Relaxed point defects in Ba5Ga6O14 (Cmc21)

Each is one defect in a periodic cell, named by the atoms that it adds and removes. Nearby atoms may have rearranged, and its site needn't be the most stable one. Unless it was free, the lattice is the bulk crystal's, which may come from another functional.

One interstitial O atom (Ba20Ga24O57), relaxed in r2SCAN with the lattice free:
101
Lattice="-0.0799 -11.7723 -0.0198 -11.9387 -0.0827 0.0294 -17.7614 17.5153 -11.4425" pbc="T T T"
Ba -24.998 7.771 -11.362
Ba -22.737 15.265 -11.379
Ba -17.81 5.79 -11.334
Ba -28.502 9.298 -11.196
Ba -19.917 9.913 -10.919
Ba -26.04 15.939 -10.852
O -18.067 11.559 -10.212
O -24.141 5.644 -10.148
O -18.39 7.975 -9.978
O -24.417 13.816 -9.985
O -18.427 3.702 -9.661
O -20.756 5.471 -9.706
O -21.705 8.272 -9.599
O -21 14.284 -9.594
O -24.278 9.729 -9.537
O -21.741 11.235 -9.49
O -26.746 11.266 -9.536
O -15.672 14.214 -9.528
O -14.919 8.452 -9.426
O -15.962 5.365 -9.329
Ga -20.092 3.94 -8.848
Ga -16.828 3.738 -8.748
Ga -22.612 9.679 -8.747
Ga -13.98 9.914 -8.678
Ga -21.227 6.819 -8.512
Ga -15.406 6.941 -8.492
Ga -21.339 12.794 -8.548
Ga -18.128 11.601 -8.413
Ga -15.226 12.76 -8.439
Ga -24.174 5.645 -8.345
Ga -24.396 2.149 -8.222
Ga -18.364 8.094 -8.195
O -19.786 0.641 -7.722
O -12.469 4.007 -7.654
O -18.344 9.883 -7.666
O -13.813 6.482 -7.607
O -22.68 6.298 -7.459
O -16.787 0.491 -7.433
O -22.829 1.423 -7.416
O -13.939 1.532 -7.291
O -19.857 7.354 -7.332
O -16.815 7.387 -7.343
O -16.808 3.636 -6.956
O -20.133 4.028 -7.037
O -22.447 9.628 -6.96
O -14.028 9.944 -6.863
Ba -14.544 4.441 -6.122
Ba -20.345 -1.319 -6.045
Ba -10.519 3.877 -5.874
Ba -16.514 -2.094 -5.828
Ba -12.137 -0.307 -5.777
Ba -18.907 2.158 -5.747
Ba -18.127 5.632 -5.749
Ba -13.146 7.836 -5.412
Ba -9.76 7.549 -5.229
Ba -15.706 1.476 -5.093
O -17.631 -0.115 -4.468
O -11.54 5.836 -4.43
O -11.489 -2.384 -4.258
O -17.226 3.544 -4.269
O -17.44 -4.129 -3.952
O -14.969 -5.722 -3.917
O -8.124 -2.654 -3.862
O -8.979 0.15 -3.884
O -11.363 1.844 -3.939
O -8.723 3.188 -3.935
O -8.02 -5.59 -3.796
O -14.864 -2.786 -3.789
O -14.004 3.184 -3.835
O -13.869 0.238 -3.69
Ga -9.665 1.72 -3.253
Ga -15.815 -4.27 -3.054
Ga -7.121 -4.034 -3.09
Ga -12.974 1.833 -3.038
Ga -14.544 -7.13 -2.769
Ga -8.447 -7.133 -2.836
Ga -14.395 -1.311 -2.78
Ga -8.555 -1.242 -2.721
Ga -5.67 -0.019 -2.691
Ga -11.596 -5.973 -2.642
Ga -11.453 -2.483 -2.469
Ga -5.402 3.495 -2.521
O -4.06 -0.767 -1.954
O -5.437 1.704 -1.968
O -10.021 -6.745 -1.905
O -11.434 -4.257 -1.885
O -7.005 -7.516 -1.717
O -13.083 -6.628 -1.733
O -7.064 -0.752 -1.722
O -3.968 -7.608 -1.621
O -13.01 -1.777 -1.63
O -9.945 -1.791 -1.595
O -9.312 2.055 -1.444
O -13.123 -9.871 -1.265
O -3.826 -4.241 -1.274
O -7.174 -3.956 -1.299
Ba -3.472 -10.533 -0.454
O -9.66 -10.723 -0.417
Ba -9.381 -4.704 -0.313
Ba -1.462 -3.99 -0.121
Ba -5.762 -5.78 -0.041
